Relaxed structures from a DFT study of the etch step *Hf + *OH + HF(g) → *Hf-F + H2O(g) (HF turning OH into H2O; once the site has reacted with 1 HF) on bare monoclinic HfO2(001)

They can include metastable forms and reference structures, such as a clean host or a free molecule. Learned potentials proposed many of the starting structures, and made any amorphous part.

A slab (FHHf32O64), relaxed in r2SCAN+rVV10 with the first 24 atoms held:
98
Lattice="10.179 0 0 0 10.3684 0 0 0 25" pbc="T T F"
O 4.043 3.686 6
O 9.132 3.686 6
O 4.043 8.87 6
O 9.132 8.87 6
O 1.29 1.035 6.263
O 6.38 1.035 6.263
O 1.29 6.219 6.263
O 6.38 6.219 6.263
Hf 2.806 4.949 6.895
Hf 7.896 4.949 6.895
Hf 2.806 10.133 6.895
Hf 7.896 10.133 6.895
Hf 0.106 2.399 7.099
Hf 5.196 2.399 7.099
Hf 0.106 7.583 7.099
Hf 5.196 7.583 7.099
O 1.55 3.67 7.667
O 6.64 3.67 7.667
O 1.55 8.854 7.667
O 6.64 8.854 7.667
O 3.633 1.3 7.998
O 8.723 1.3 7.998
O 3.633 6.484 7.998
O 8.723 6.484 7.998
O 3.932 3.97 8.565
O 9.014 3.963 8.606
O 3.927 9.141 8.586
O 9.013 9.16 8.599
O 0.875 1.591 8.986
O 5.968 1.594 8.972
O 0.875 6.773 8.998
O 5.965 6.785 8.984
Hf 2.479 2.8 9.45
Hf 7.551 2.808 9.479
Hf 2.463 7.998 9.473
Hf 7.556 7.993 9.472
Hf 4.768 0.217 9.808
Hf 9.818 0.253 9.825
Hf 4.739 5.422 9.808
Hf 9.843 5.407 9.835
O 1.206 4.121 10.323
O 6.339 4.202 10.278
O 6.322 9.33 10.314
O 1.211 9.363 10.295
O 3.216 1.301 10.699
O 8.275 1.308 10.714
O 3.178 6.489 10.73
O 8.289 6.496 10.733
O 3.608 3.854 11.11
O 8.698 3.868 11.246
O 3.564 9.018 11.188
O 8.672 9.038 11.216
O 5.599 1.012 11.595
O 0.473 1.049 11.687
O 0.45 6.168 11.684
O 5.534 6.197 11.656
Hf 2.065 4.911 12.108
Hf 7.139 4.979 12.106
Hf 2.033 10.11 12.088
Hf 7.152 10.157 12.13
Hf 4.38 2.403 12.384
Hf 9.488 2.453 12.54
Hf 4.27 7.525 12.499
Hf 9.399 7.553 12.473
O 5.999 3.543 12.873
O 0.77 8.795 12.947
O 5.768 8.903 12.984
O 0.861 3.656 13.112
O 2.872 1.247 13.281
O 8.021 1.275 13.335
O 7.823 6.516 13.347
O 2.78 6.356 13.366
O 3.341 3.811 13.711
O 3.101 9.05 13.862
O 8.169 9.142 13.916
O 8.232 3.987 13.998
O 5.272 1.512 14.197
O 5.107 6.75 14.309
O 0.167 1.66 14.443
O 0.033 6.744 14.356
Hf 1.97 2.514 14.726
Hf 6.661 2.829 14.815
Hf 6.579 8.018 14.792
Hf 4.151 0.077 14.931
Hf 1.506 8.037 14.864
Hf 9.026 0.305 15.048
Hf 3.804 5.376 15.086
Hf 8.795 5.627 15.121
O 5.47 4.201 15.593
O 0.313 9.389 15.689
O 5.534 9.341 15.792
O 2.876 1.178 15.896
O 7.757 1.519 15.937
O 2.704 6.866 15.931
O 2.258 4.123 15.992
O 7.623 6.856 16.019
F 9.807 4.647 16.469
H 1.566 4.5 16.554

A slab (F2H2Hf32O64), relaxed in r2SCAN+rVV10 with the first 24 atoms held:
100
Lattice="10.179 0 0 0 10.3684 0 0 0 25" pbc="T T F"
O 4.043 3.686 6
O 9.132 3.686 6
O 4.043 8.87 6
O 9.132 8.87 6
O 1.29 1.035 6.263
O 6.38 1.035 6.263
O 1.29 6.219 6.263
O 6.38 6.219 6.263
Hf 2.806 4.949 6.895
Hf 7.896 4.949 6.895
Hf 2.806 10.133 6.895
Hf 7.896 10.133 6.895
Hf 0.106 2.399 7.099
Hf 5.196 2.399 7.099
Hf 0.106 7.583 7.099
Hf 5.196 7.583 7.099
O 1.55 3.67 7.667
O 6.64 3.67 7.667
O 1.55 8.854 7.667
O 6.64 8.854 7.667
O 3.633 1.3 7.998
O 8.723 1.3 7.998
O 3.633 6.484 7.998
O 8.723 6.484 7.998
O 3.925 3.971 8.577
O 9.016 3.962 8.603
O 3.926 9.143 8.589
O 9.012 9.151 8.594
O 0.887 1.583 8.963
O 5.969 1.595 8.971
O 0.879 6.764 8.998
O 5.963 6.786 8.985
Hf 2.472 2.803 9.458
Hf 7.55 2.811 9.477
Hf 2.462 8 9.476
Hf 7.551 7.996 9.473
Hf 4.763 0.225 9.81
Hf 9.827 0.252 9.804
Hf 4.733 5.429 9.815
Hf 9.842 5.404 9.838
O 6.333 4.205 10.277
O 1.204 9.349 10.301
O 6.321 9.339 10.314
O 1.189 4.103 10.351
O 3.215 1.312 10.707
O 8.284 1.304 10.704
O 3.184 6.505 10.735
O 8.295 6.501 10.735
O 3.594 3.865 11.136
O 8.692 3.867 11.228
O 3.561 9.039 11.195
O 8.672 9.039 11.218
O 5.597 1.03 11.591
O 0.501 1.068 11.61
O 0.45 6.168 11.693
O 5.547 6.215 11.652
Hf 2.041 4.893 12.144
Hf 7.14 4.972 12.096
Hf 2.027 10.122 12.097
Hf 7.152 10.18 12.121
Hf 4.364 2.406 12.403
Hf 9.507 2.428 12.505
Hf 4.274 7.537 12.491
Hf 9.407 7.564 12.467
O 5.981 3.561 12.87
O 0.773 8.791 12.958
O 5.767 8.935 12.991
O 0.827 3.67 13.175
O 2.873 1.242 13.306
O 8.011 1.304 13.318
O 2.802 6.347 13.364
O 7.831 6.524 13.352
O 3.31 3.79 13.753
O 3.107 9.039 13.864
O 8.186 9.157 13.913
O 8.235 4.003 13.963
O 0.244 1.486 14.239
O 5.289 1.518 14.199
O 5.132 6.774 14.295
O 0.051 6.715 14.383
Hf 1.94 2.486 14.817
Hf 6.697 2.825 14.793
Hf 6.581 8.057 14.787
Hf 4.166 0.077 14.914
Hf 1.533 8.017 14.871
Hf 9.083 0.291 15.037
Hf 3.853 5.375 15.065
Hf 8.751 5.656 15.084
O 5.537 4.228 15.575
O 0.338 9.36 15.709
O 5.549 9.364 15.804
O 2.92 1.163 15.919
O 7.844 1.561 15.914
O 2.751 6.867 15.931
O 2.378 4.145 16.031
O 7.633 6.895 16.015
F 9.497 4.48 16.547
F 0.493 2.445 16.619
H 10.08 3.247 16.652
H 1.961 4.388 16.86

A slab (F2Hf32O63), relaxed in r2SCAN+rVV10 with the first 24 atoms held:
97
Lattice="10.179 0 0 0 10.3684 0 0 0 25" pbc="T T F"
O 4.043 3.686 6
O 9.132 3.686 6
O 4.043 8.87 6
O 9.132 8.87 6
O 1.29 1.035 6.263
O 6.38 1.035 6.263
O 1.29 6.219 6.263
O 6.38 6.219 6.263
Hf 2.806 4.949 6.895
Hf 7.896 4.949 6.895
Hf 2.806 10.133 6.895
Hf 7.896 10.133 6.895
Hf 0.106 2.399 7.099
Hf 5.196 2.399 7.099
Hf 0.106 7.583 7.099
Hf 5.196 7.583 7.099
O 1.55 3.67 7.667
O 6.64 3.67 7.667
O 1.55 8.854 7.667
O 6.64 8.854 7.667
O 3.633 1.3 7.998
O 8.723 1.3 7.998
O 3.633 6.484 7.998
O 8.723 6.484 7.998
O 3.932 3.968 8.565
O 9.02 3.966 8.58
O 3.927 9.145 8.588
O 9.013 9.159 8.602
O 0.87 1.595 8.995
O 5.966 1.589 8.974
O 0.872 6.779 9.001
O 5.966 6.78 8.986
Hf 2.485 2.796 9.456
Hf 7.565 2.796 9.458
Hf 2.465 7.998 9.47
Hf 7.554 7.993 9.473
Hf 4.761 0.223 9.816
Hf 9.828 0.244 9.832
Hf 4.738 5.416 9.809
Hf 9.841 5.402 9.826
O 1.219 4.138 10.309
O 6.324 4.172 10.275
O 6.322 9.334 10.313
O 1.217 9.357 10.303
O 3.204 1.291 10.707
O 8.271 1.289 10.707
O 3.174 6.486 10.729
O 8.28 6.487 10.741
O 3.614 3.847 11.115
O 8.702 3.841 11.157
O 3.564 9.017 11.187
O 8.675 9.015 11.217
O 5.594 1.018 11.613
O 0.464 1.022 11.708
O 0.427 6.153 11.696
O 5.53 6.193 11.659
Hf 2.071 4.921 12.098
Hf 7.15 4.946 12.067
Hf 2.035 10.104 12.1
Hf 7.16 10.162 12.121
Hf 4.412 2.426 12.421
Hf 9.464 2.468 12.516
Hf 4.272 7.531 12.488
Hf 9.388 7.542 12.487
O 5.984 3.579 12.915
O 0.772 8.746 12.939
O 5.761 8.916 12.976
O 0.867 3.642 13.07
O 2.876 1.265 13.297
O 8.031 1.265 13.32
O 2.762 6.391 13.361
O 7.782 6.499 13.368
O 3.313 3.854 13.705
O 8.256 3.992 13.777
O 3.091 9.085 13.872
O 8.163 9.123 13.894
O 5.285 1.583 14.265
O 5.094 6.771 14.312
O 0.019 6.664 14.431
O 0.143 1.701 14.456
Hf 1.95 2.535 14.69
Hf 6.521 8.097 14.801
Hf 4.118 0.154 14.948
Hf 6.75 2.895 14.892
Hf 1.517 7.992 14.854
Hf 9.041 0.28 15.02
Hf 3.819 5.401 15.073
Hf 8.629 5.647 15.06
O 5.42 4.221 15.585
O 0.341 9.367 15.659
O 5.457 9.373 15.811
O 2.849 1.265 15.917
O 7.715 1.381 15.913
F 2.137 4.144 15.927
O 2.716 6.845 15.946
O 7.609 6.962 16.004
F 8.199 4.088 16.271

A slab (F2Hf32O63), relaxed in r2SCAN+rVV10 with the first 24 atoms held:
97
Lattice="10.179 0 0 0 10.3684 0 0 0 25" pbc="T T F"
O 4.043 3.686 6
O 9.132 3.686 6
O 4.043 8.87 6
O 9.132 8.87 6
O 1.29 1.035 6.263
O 6.38 1.035 6.263
O 1.29 6.219 6.263
O 6.38 6.219 6.263
Hf 2.806 4.949 6.895
Hf 7.896 4.949 6.895
Hf 2.806 10.133 6.895
Hf 7.896 10.133 6.895
Hf 0.106 2.399 7.099
Hf 5.196 2.399 7.099
Hf 0.106 7.583 7.099
Hf 5.196 7.583 7.099
O 1.55 3.67 7.667
O 6.64 3.67 7.667
O 1.55 8.854 7.667
O 6.64 8.854 7.667
O 3.633 1.3 7.998
O 8.723 1.3 7.998
O 3.633 6.484 7.998
O 8.723 6.484 7.998
O 3.928 3.964 8.591
O 9.018 3.968 8.577
O 3.927 9.152 8.591
O 9.012 9.151 8.597
O 0.871 1.602 8.994
O 5.965 1.592 8.978
O 0.869 6.79 8.993
O 5.968 6.776 8.984
Hf 2.47 2.81 9.475
Hf 7.56 2.805 9.455
Hf 2.465 7.999 9.467
Hf 7.551 7.998 9.476
Hf 4.742 0.241 9.819
Hf 9.84 0.233 9.822
Hf 4.745 5.418 9.818
Hf 9.833 5.416 9.815
O 1.243 4.19 10.278
O 6.307 4.152 10.297
O 1.231 9.357 10.3
O 6.313 9.357 10.297
O 3.193 1.31 10.727
O 8.283 1.307 10.713
O 3.196 6.505 10.72
O 8.278 6.494 10.738
O 8.687 3.849 11.149
O 3.602 3.863 11.203
O 3.579 9.047 11.2
O 8.673 9.023 11.212
O 5.571 1.037 11.639
O 5.557 6.202 11.647
O 0.454 0.988 11.667
O 0.44 6.17 11.671
Hf 2.044 4.945 12.112
Hf 7.148 4.933 12.089
Hf 2.039 10.127 12.117
Hf 7.146 10.151 12.109
Hf 4.388 2.412 12.484
Hf 9.408 2.399 12.458
Hf 9.398 7.542 12.492
Hf 4.31 7.558 12.453
O 0.859 3.552 12.92
O 0.808 8.746 12.941
O 5.921 3.636 12.996
O 5.84 8.86 12.962
O 7.972 1.227 13.324
O 2.834 1.289 13.344
O 2.823 6.434 13.332
O 7.879 6.413 13.374
O 8.275 3.912 13.787
O 3.172 3.91 13.892
O 3.126 9.114 13.918
O 8.212 9.073 13.893
O 0.127 1.559 14.308
O 5.256 1.581 14.309
O 5.188 6.764 14.273
O 0.085 6.675 14.356
Hf 1.748 2.623 14.713
Hf 1.564 7.954 14.833
Hf 6.594 8.075 14.822
Hf 6.758 2.88 14.939
Hf 4.037 0.233 15.028
Hf 9.056 0.216 15.016
Hf 3.956 5.446 15.035
Hf 8.811 5.509 15.061
F 0.624 4.121 15.595
O 5.381 4.166 15.663
O 0.393 9.326 15.659
O 5.44 9.369 15.754
O 7.748 1.341 15.913
O 2.703 6.684 15.948
O 7.735 6.874 15.934
O 2.775 1.45 15.95
F 8.038 4.055 16.288

A slab (F2Hf32O63), relaxed in r2SCAN+rVV10 with the first 24 atoms held:
97
Lattice="10.179 0 0 0 10.3684 0 0 0 25" pbc="T T F"
O 4.043 3.686 6
O 9.132 3.686 6
O 4.043 8.87 6
O 9.132 8.87 6
O 1.29 1.035 6.263
O 6.38 1.035 6.263
O 1.29 6.219 6.263
O 6.38 6.219 6.263
Hf 2.806 4.949 6.895
Hf 7.896 4.949 6.895
Hf 2.806 10.134 6.895
Hf 7.896 10.134 6.895
Hf 0.106 2.399 7.099
Hf 5.196 2.399 7.099
Hf 0.106 7.583 7.099
Hf 5.196 7.583 7.099
O 1.55 3.67 7.667
O 6.64 3.67 7.667
O 1.55 8.854 7.667
O 6.64 8.854 7.667
O 3.633 1.3 7.998
O 8.723 1.3 7.998
O 3.633 6.484 7.998
O 8.723 6.484 7.998
O 3.931 3.969 8.566
O 9.017 3.962 8.601
O 3.926 9.142 8.588
O 9.014 9.16 8.599
O 0.874 1.591 8.987
O 5.967 1.594 8.974
O 0.876 6.773 8.997
O 5.966 6.785 8.984
Hf 2.479 2.8 9.451
Hf 7.555 2.805 9.476
Hf 2.462 7.999 9.474
Hf 7.558 7.992 9.471
Hf 4.768 0.216 9.81
Hf 9.818 0.253 9.827
Hf 4.742 5.42 9.807
Hf 9.844 5.405 9.834
O 1.206 4.119 10.328
O 6.341 4.198 10.275
O 6.324 9.331 10.313
O 1.213 9.365 10.299
O 3.214 1.301 10.706
O 8.269 1.3 10.711
O 3.182 6.491 10.728
O 8.291 6.493 10.731
O 3.607 3.853 11.111
O 8.702 3.861 11.231
O 3.565 9.022 11.191
O 8.676 9.035 11.216
O 5.592 1.006 11.602
O 0.471 1.052 11.689
O 0.453 6.17 11.68
O 5.537 6.194 11.653
Hf 2.067 4.917 12.109
Hf 7.143 4.97 12.103
Hf 2.032 10.115 12.092
Hf 7.157 10.158 12.128
Hf 4.374 2.402 12.385
Hf 9.491 2.463 12.546
Hf 4.282 7.53 12.49
Hf 9.403 7.551 12.474
O 5.985 3.541 12.867
O 0.782 8.787 12.947
O 5.787 8.891 12.981
O 0.856 3.676 13.133
O 2.85 1.266 13.296
O 8.026 1.275 13.333
O 7.828 6.512 13.342
O 2.792 6.367 13.36
O 3.327 3.828 13.711
O 8.22 3.983 13.941
O 3.113 9.06 13.869
O 8.184 9.139 13.916
O 5.268 1.509 14.199
O 5.128 6.737 14.302
O 0.177 1.656 14.439
O 0.047 6.73 14.354
Hf 1.975 2.522 14.737
Hf 6.675 2.817 14.804
Hf 6.601 8.01 14.792
Hf 1.522 8.019 14.86
Hf 4.154 0.079 14.95
Hf 9.044 0.299 15.047
Hf 3.841 5.385 15.076
Hf 8.809 5.601 15.106
O 5.488 4.193 15.587
O 0.334 9.379 15.681
O 5.54 9.33 15.787
O 2.883 1.202 15.909
O 7.758 1.502 15.927
O 2.729 6.84 15.919
F 2.362 4.068 16.019
O 7.645 6.842 16.011
F 9.712 4.429 16.343

A slab (F2Hf32O63), relaxed in r2SCAN+rVV10 with the first 24 atoms held:
97
Lattice="10.179 0 0 0 10.3684 0 0 0 25" pbc="T T F"
O 4.04 3.69 6
O 9.13 3.69 6
O 4.04 8.87 6
O 9.13 8.87 6
O 1.29 1.03 6.26
O 6.38 1.03 6.26
O 1.29 6.22 6.26
O 6.38 6.22 6.26
Hf 2.81 4.95 6.89
Hf 7.9 4.95 6.89
Hf 2.81 10.13 6.89
Hf 7.9 10.13 6.89
Hf 0.11 2.4 7.1
Hf 5.2 2.4 7.1
Hf 0.11 7.58 7.1
Hf 5.2 7.58 7.1
O 1.55 3.67 7.67
O 6.64 3.67 7.67
O 1.55 8.85 7.67
O 6.64 8.85 7.67
O 3.63 1.3 8
O 8.72 1.3 8
O 3.63 6.48 8
O 8.72 6.48 8
O 3.932 3.967 8.564
O 9.018 3.96 8.6
O 3.926 9.14 8.587
O 9.013 9.158 8.599
O 0.874 1.59 8.985
O 5.966 1.594 8.973
O 0.875 6.771 8.996
O 5.964 6.783 8.983
Hf 2.479 2.799 9.45
Hf 7.555 2.806 9.476
Hf 2.461 7.999 9.474
Hf 7.556 7.992 9.472
Hf 4.766 0.217 9.809
Hf 9.816 0.253 9.825
Hf 4.74 5.418 9.807
Hf 9.842 5.403 9.833
O 1.204 4.117 10.328
O 6.339 4.198 10.275
O 6.321 9.33 10.313
O 1.21 9.363 10.299
O 3.212 1.3 10.706
O 8.27 1.301 10.712
O 3.18 6.49 10.728
O 8.29 6.493 10.732
O 3.605 3.853 11.109
O 8.7 3.862 11.231
O 3.563 9.021 11.191
O 8.673 9.035 11.216
O 5.591 1.007 11.6
O 0.471 1.052 11.687
O 0.452 6.169 11.68
O 5.535 6.195 11.653
Hf 2.064 4.915 12.108
Hf 7.141 4.969 12.103
Hf 2.03 10.113 12.092
Hf 7.153 10.157 12.128
Hf 4.372 2.401 12.384
Hf 9.488 2.46 12.543
Hf 4.279 7.529 12.49
Hf 9.401 7.55 12.473
O 5.981 3.541 12.867
O 0.778 8.788 12.948
O 5.782 8.892 12.982
O 0.852 3.675 13.131
O 2.848 1.265 13.295
O 8.024 1.275 13.332
O 7.826 6.514 13.341
O 2.79 6.365 13.359
O 3.323 3.827 13.709
O 8.215 3.985 13.941
O 3.109 9.059 13.869
O 8.18 9.139 13.916
O 5.265 1.509 14.197
O 5.125 6.736 14.301
O 0.175 1.654 14.437
O 0.044 6.73 14.353
Hf 1.972 2.52 14.735
Hf 6.671 2.819 14.804
Hf 6.598 8.009 14.792
Hf 4.153 0.077 14.949
Hf 1.517 8.021 14.86
Hf 9.039 0.3 15.046
Hf 3.836 5.385 15.075
Hf 8.807 5.601 15.106
O 5.482 4.193 15.587
O 0.328 9.379 15.682
O 5.537 9.33 15.787
O 2.881 1.2 15.907
O 7.755 1.503 15.926
O 2.724 6.84 15.918
F 2.358 4.066 16.017
O 7.642 6.841 16.011
F 9.708 4.43 16.344

A slab (F2Hf32O63), relaxed in r2SCAN+rVV10 with the first 24 atoms held:
97
Lattice="10.179 0 0 0 10.3684 0 0 0 25" pbc="T T F"
O 4.04 3.69 6
O 9.13 3.69 6
O 4.04 8.87 6
O 9.13 8.87 6
O 1.29 1.03 6.26
O 6.38 1.03 6.26
O 1.29 6.22 6.26
O 6.38 6.22 6.26
Hf 2.81 4.95 6.89
Hf 7.9 4.95 6.89
Hf 2.81 10.13 6.89
Hf 7.9 10.13 6.89
Hf 0.11 2.4 7.1
Hf 5.2 2.4 7.1
Hf 0.11 7.58 7.1
Hf 5.2 7.58 7.1
O 1.55 3.67 7.67
O 6.64 3.67 7.67
O 1.55 8.85 7.67
O 6.64 8.85 7.67
O 3.63 1.3 8
O 8.72 1.3 8
O 3.63 6.48 8
O 8.72 6.48 8
O 3.93 3.96 8.597
O 9.026 3.968 8.55
O 9.013 9.141 8.588
O 3.926 9.157 8.595
O 0.872 1.598 8.979
O 5.961 1.589 8.982
O 0.871 6.788 8.988
O 5.965 6.77 8.997
Hf 7.574 2.794 9.438
Hf 2.47 2.802 9.477
Hf 2.47 7.991 9.468
Hf 7.551 7.999 9.481
Hf 4.731 0.248 9.824
Hf 9.855 0.215 9.811
Hf 4.751 5.403 9.834
Hf 9.831 5.413 9.805
O 6.295 4.117 10.321
O 1.256 4.203 10.268
O 1.237 9.335 10.309
O 6.301 9.361 10.302
O 3.177 1.289 10.716
O 8.293 1.289 10.697
O 3.195 6.491 10.731
O 8.26 6.477 10.748
O 8.703 3.84 11.068
O 3.616 3.86 11.222
O 3.58 9.029 11.207
O 8.653 9.004 11.193
O 0.494 0.994 11.611
O 5.566 1.06 11.677
O 0.426 6.175 11.667
O 5.54 6.179 11.682
Hf 7.172 4.914 12.081
Hf 2.055 4.973 12.099
Hf 7.142 10.134 12.092
Hf 2.059 10.153 12.115
Hf 9.464 2.421 12.383
Hf 4.436 2.474 12.537
Hf 9.356 7.511 12.517
Hf 4.307 7.554 12.472
O 0.928 3.526 12.865
O 0.693 8.858 12.95
O 5.816 8.856 12.96
O 5.953 3.69 13.101
O 2.884 1.345 13.342
O 7.986 1.258 13.288
O 2.73 6.521 13.34
O 7.79 6.389 13.402
O 8.453 3.861 13.629
O 8.174 9.07 13.846
O 3.154 4.006 13.93
O 3.071 9.172 13.901
O 0.192 1.531 14.222
O 10.171 6.716 14.335
O 5.252 1.684 14.423
O 5.115 6.771 14.381
Hf 1.743 2.67 14.712
Hf 7.078 2.631 14.772
Hf 1.456 8.013 14.782
Hf 6.558 8.1 14.85
Hf 9.197 0.115 14.931
Hf 4.001 0.281 15.032
Hf 8.653 5.464 15.111
Hf 3.698 5.629 15.123
F 0.49 4.114 15.565
O 5.401 9.415 15.748
O 0.407 9.344 15.757
O 7.956 1.216 15.907
O 2.698 1.442 15.943
O 7.386 4.166 15.92
O 2.505 6.848 16.003
O 7.754 6.999 15.957
F 4.263 4.384 16.472

A slab (F2Hf32O63), relaxed in r2SCAN+rVV10 with the first 24 atoms held:
97
Lattice="10.179 0 0 0 10.3684 0 0 0 25" pbc="T T F"
O 4.043 3.686 6
O 9.132 3.686 6
O 4.043 8.87 6
O 9.132 8.87 6
O 1.29 1.035 6.263
O 6.38 1.035 6.263
O 1.29 6.219 6.263
O 6.38 6.219 6.263
Hf 2.806 4.949 6.895
Hf 7.896 4.949 6.895
Hf 2.806 10.133 6.895
Hf 7.896 10.133 6.895
Hf 0.106 2.399 7.099
Hf 5.196 2.399 7.099
Hf 0.106 7.583 7.099
Hf 5.196 7.583 7.099
O 1.55 3.67 7.667
O 6.64 3.67 7.667
O 1.55 8.854 7.667
O 6.64 8.854 7.667
O 3.633 1.3 7.998
O 8.723 1.3 7.998
O 3.633 6.484 7.998
O 8.723 6.484 7.998
O 3.903 3.977 8.632
O 9.002 3.956 8.618
O 3.926 9.149 8.613
O 8.996 9.131 8.593
O 0.93 1.549 8.877
O 5.988 1.577 8.947
O 0.889 6.76 9.002
O 5.971 6.776 8.979
Hf 2.449 2.8 9.479
Hf 7.512 2.834 9.494
Hf 2.45 8.025 9.496
Hf 7.531 8.003 9.496
Hf 9.832 0.266 9.726
Hf 4.767 0.241 9.821
Hf 9.845 5.407 9.831
Hf 4.72 5.46 9.844
O 6.282 4.186 10.337
O 1.164 9.341 10.315
O 1.157 4.067 10.397
O 6.307 9.332 10.375
O 8.329 1.323 10.682
O 3.3 1.385 10.693
O 8.319 6.517 10.731
O 3.215 6.574 10.735
O 8.648 3.88 11.242
O 3.554 3.918 11.277
O 3.52 9.117 11.26
O 8.676 9.069 11.26
O 0.604 1.19 11.37
O 5.695 1.128 11.555
O 5.59 6.297 11.636
O 0.451 6.124 11.688
Hf 7.126 5.01 12.149
Hf 1.897 10.156 12.134
Hf 1.968 4.849 12.237
Hf 7.176 10.203 12.173
Hf 4.434 2.406 12.417
Hf 9.521 2.381 12.362
Hf 4.279 7.59 12.489
Hf 9.427 7.551 12.466
O 5.88 3.71 12.994
O 0.875 8.656 12.956
O 5.759 9.033 13.084
O 0.786 3.536 13.226
O 3.014 1.153 13.254
O 8.1 1.346 13.304
O 2.904 6.286 13.329
O 7.86 6.562 13.355
O 0.506 0.957 13.78
O 8.209 4.029 13.987
O 3.173 8.92 13.988
O 8.267 9.189 13.966
O 3.178 3.721 14.054
O 5.401 1.483 14.151
O 0.112 6.641 14.305
O 5.233 6.755 14.268
Hf 1.898 2.171 14.708
Hf 6.763 2.785 14.842
Hf 6.721 8.023 14.815
Hf 1.609 7.868 14.888
Hf 4.331 10.347 14.877
Hf 4.055 5.346 15.019
Hf 9.294 0.293 15.08
Hf 8.871 5.578 15.14
O 5.574 4.144 15.706
O 0.426 9.218 15.718
O 3.069 1.096 15.864
O 7.874 1.473 15.867
O 2.758 6.529 15.928
O 5.642 9.283 15.858
F 0.384 1.904 16.039
O 7.715 6.836 16.037
F 9.951 4.624 16.406
